Relaxed surfaces of FePd (P4/nmm)

Miller indices refer to the conventional cell with roughly a = 2.8 Å, c = 7.2 Å. A slab's termination, or an adsorbate's site, needn't be the most stable one. Unless it was free, the lattice is the bulk crystal's, which may come from another functional.

A (001) slab (4 Fe and 4 Pd atoms, net moment 13.8 μB), relaxed in r2SCAN:
8
Lattice="2.8609 0 0 0 2.8609 0 0 0 25.6918" pbc="T T F"
Pd 2.146 2.146 7.13
Fe 0.715 0.715 8.709
Fe 2.146 2.146 10.248
Pd 0.715 0.715 11.841
Pd 2.146 2.146 13.851
Fe 0.715 0.715 15.444
Fe 2.146 2.146 16.983
Pd 0.715 0.715 18.562
